Relaxed structures: P6/mmm LaCu2(10-11) on P4mm BaTiO3(110)

3 cells of LaCu2(10-11) on 3 of BaTiO3(110), with [11-2-3] along [1-10]; the film is strained by +4.1% and −4.8% in the plane and +0.5% along its normal. The learned potential PET-MAD placed the film on the substrate, for up to three pairs of terminations. DFT then relaxed up to 6 Å on each side of the interface, with the rest of the substrate held and the rest of the film rigid, and the same atoms of each slab alone.

The interface (21 Ba, 30 Cu, 15 La, 63 O and 21 Ti atoms), relaxed in r2SCAN+rVV10:
150
Lattice="0 5.6231 0 -12.1137 0 0 0 0 44.8" pbc="T T F"
O -10.14 1.396 6.528
O -6.103 1.396 6.528
O -2.065 1.396 6.528
Ba -8.078 5.618 7.549
Ba -4.04 5.618 7.549
Ba -0.002 5.618 7.549
O -8.149 2.929 7.711
O -4.111 2.929 7.711
O -0.073 2.929 7.711
Ti -10.055 2.592 7.792
Ti -6.017 2.592 7.792
Ti -1.979 2.592 7.792
O -10.158 4.353 9.034
O -6.12 4.353 9.034
O -2.082 4.353 9.034
O -10.129 1.456 9.198
O -6.091 1.456 9.198
O -2.053 1.456 9.198
Ba -12.098 2.79 10.548
Ba -8.06 2.79 10.548
Ba -4.022 2.79 10.548
Ti -10.01 5.542 10.504
Ti -5.972 5.542 10.504
Ti -1.934 5.542 10.504
O -8.167 5.612 10.502
O -4.129 5.612 10.502
O -0.091 5.612 10.502
O -10.139 1.406 11.93
O -6.101 1.406 11.93
O -2.063 1.406 11.93
O -10.139 4.217 11.93
O -6.101 4.217 11.93
O -2.063 4.217 11.93
Ba -12.101 0 13.336
Ba -8.063 0 13.336
Ba -4.025 0 13.336
Ti -10.026 2.812 13.336
O -8.161 2.812 13.336
Ti -5.989 2.812 13.336
O -4.123 2.812 13.336
Ti -1.951 2.812 13.336
O -0.085 2.812 13.336
O -10.139 1.406 14.742
O -6.101 1.406 14.742
O -2.063 1.406 14.742
O -10.139 4.217 14.742
O -6.101 4.217 14.742
O -2.063 4.217 14.742
Ti -10.026 0 16.148
O -8.161 0 16.148
Ti -5.989 0 16.148
O -4.123 0 16.148
Ti -1.951 0 16.148
O -0.085 0 16.148
Ba -12.101 2.812 16.148
Ba -8.063 2.812 16.148
Ba -4.025 2.812 16.148
O -10.139 1.406 17.553
O -6.101 1.406 17.553
O -2.063 1.406 17.553
O -10.139 4.217 17.553
O -6.101 4.217 17.553
O -2.063 4.217 17.553
Ba -12.101 0 18.959
Ba -8.063 0 18.959
Ba -4.025 0 18.959
Ti -10.026 2.812 18.959
O -8.161 2.812 18.959
Ti -5.989 2.812 18.959
O -4.123 2.812 18.959
Ti -1.951 2.812 18.959
O -0.085 2.812 18.959
O -10.125 1.403 20.416
O -6.085 1.408 20.413
O -2.045 1.403 20.415
O -10.118 4.202 20.427
O -6.079 4.207 20.416
O -2.041 4.202 20.425
Ti -6.084 0.002 21.739
Ba -8.072 2.825 21.733
Ba -4.06 2.818 21.738
Ba -0.02 2.822 21.734
Ti -10.12 5.621 21.724
Ti -2.047 5.621 21.729
O -8.097 5.619 21.822
O -4.049 5.621 21.822
O -0.016 5.616 21.827
O -10.119 1.446 23.234
O -2.025 1.444 23.24
O -6.082 1.451 23.241
O -10.125 4.306 23.341
O -6.069 4.287 23.304
O -2.043 4.286 23.336
Ti -10.094 2.777 24.463
Ti -6.08 2.798 24.526
Ti -2.046 2.768 24.503
Ba -8.07 0.024 24.576
Ba -4.069 5.594 24.559
Ba -0.037 5.619 24.58
O -4.054 2.841 24.728
O -8.114 2.898 24.691
O -0.012 2.885 24.726
O -6.117 1.713 26.115
O -2.023 1.721 26.113
O -10.103 1.827 26.133
La -4.071 2.346 27.168
La -0.007 2.509 27.17
La -8.093 2.632 27.227
Cu -6.113 4.857 27.166
Cu -2.062 4.883 27.448
Cu -9.97 5.436 27.596
Cu -4.21 4.917 28.518
Cu -7.778 0.078 28.646
Cu -0.017 5.38 28.615
Cu -6.393 3.848 29.599
Cu -2.36 0.216 29.701
Cu -10.519 1.527 29.674
Cu -8.177 1.872 30.432
La -9.556 4.511 30.423
La -5.367 1.076 30.524
La -1.383 3.026 30.481
Cu -4.185 3.966 30.729
Cu -0.233 0.342 30.897
Cu -7.658 0.632 32.612
Cu -3.62 2.506 32.612
Cu -11.696 4.381 32.612
La -10.523 1.668 33.043
La -6.485 3.542 33.043
La -2.447 5.417 33.043
Cu -5.313 0.829 33.472
Cu -1.275 2.703 33.472
Cu -9.351 4.578 33.472
Cu -0.644 1.282 35.448
Cu -8.72 3.157 35.448
Cu -4.682 5.031 35.448
La -7.547 0.398 35.555
La -3.509 2.272 35.555
La -11.585 4.146 35.555
Cu -10.408 1.478 36.391
Cu -6.37 3.352 36.391
Cu -2.333 5.226 36.391
Cu -5.528 1.354 37.723
Cu -1.49 3.229 37.723
Cu -9.566 5.103 37.723
Cu -3.117 1.409 38.253
Cu -11.193 3.283 38.253
Cu -7.155 5.158 38.253
La -0.288 0.504 38.422
La -8.364 2.378 38.422
La -4.326 4.252 38.422

The strained slab of P6/mmm LaCu2(10-11) alone (30 Cu and 15 La atoms), relaxed in r2SCAN+rVV10:
45
Lattice="0 5.6231 0 -12.1137 0 0 0 0 24" pbc="T T F"
La -0.543 0.86 6.605
La -8.617 2.736 6.601
La -4.58 4.612 6.604
Cu -5.804 1.832 6.791
Cu -1.766 3.703 6.786
Cu -9.842 5.578 6.787
Cu -7.428 0.023 7.281
Cu -3.391 1.898 7.283
Cu -11.465 3.768 7.273
Cu -10.641 1.804 8.654
Cu -6.604 3.677 8.655
Cu -2.566 5.553 8.657
La -5.42 0.994 9.469
La -1.38 2.872 9.467
La -9.459 4.744 9.466
Cu -0.217 0.144 9.598
Cu -8.292 2.014 9.593
Cu -4.254 3.887 9.592
Cu -7.656 0.586 11.565
Cu -3.618 2.46 11.565
Cu -11.694 4.335 11.565
La -10.52 1.622 11.996
La -6.482 3.496 11.996
La -2.444 5.371 11.996
Cu -5.311 0.783 12.425
Cu -1.273 2.658 12.425
Cu -9.349 4.532 12.425
Cu -0.641 1.237 14.401
Cu -8.717 3.111 14.401
Cu -4.679 4.986 14.401
La -7.544 0.352 14.508
La -3.507 2.226 14.508
La -11.582 4.101 14.508
Cu -10.406 1.432 15.343
Cu -6.368 3.306 15.343
Cu -2.33 5.181 15.343
Cu -5.526 1.308 16.676
Cu -1.488 3.183 16.676
Cu -9.563 5.057 16.676
Cu -3.114 1.363 17.206
Cu -11.19 3.238 17.206
Cu -7.152 5.112 17.206
La -0.286 0.458 17.375
La -8.362 2.332 17.375
La -4.324 4.207 17.375
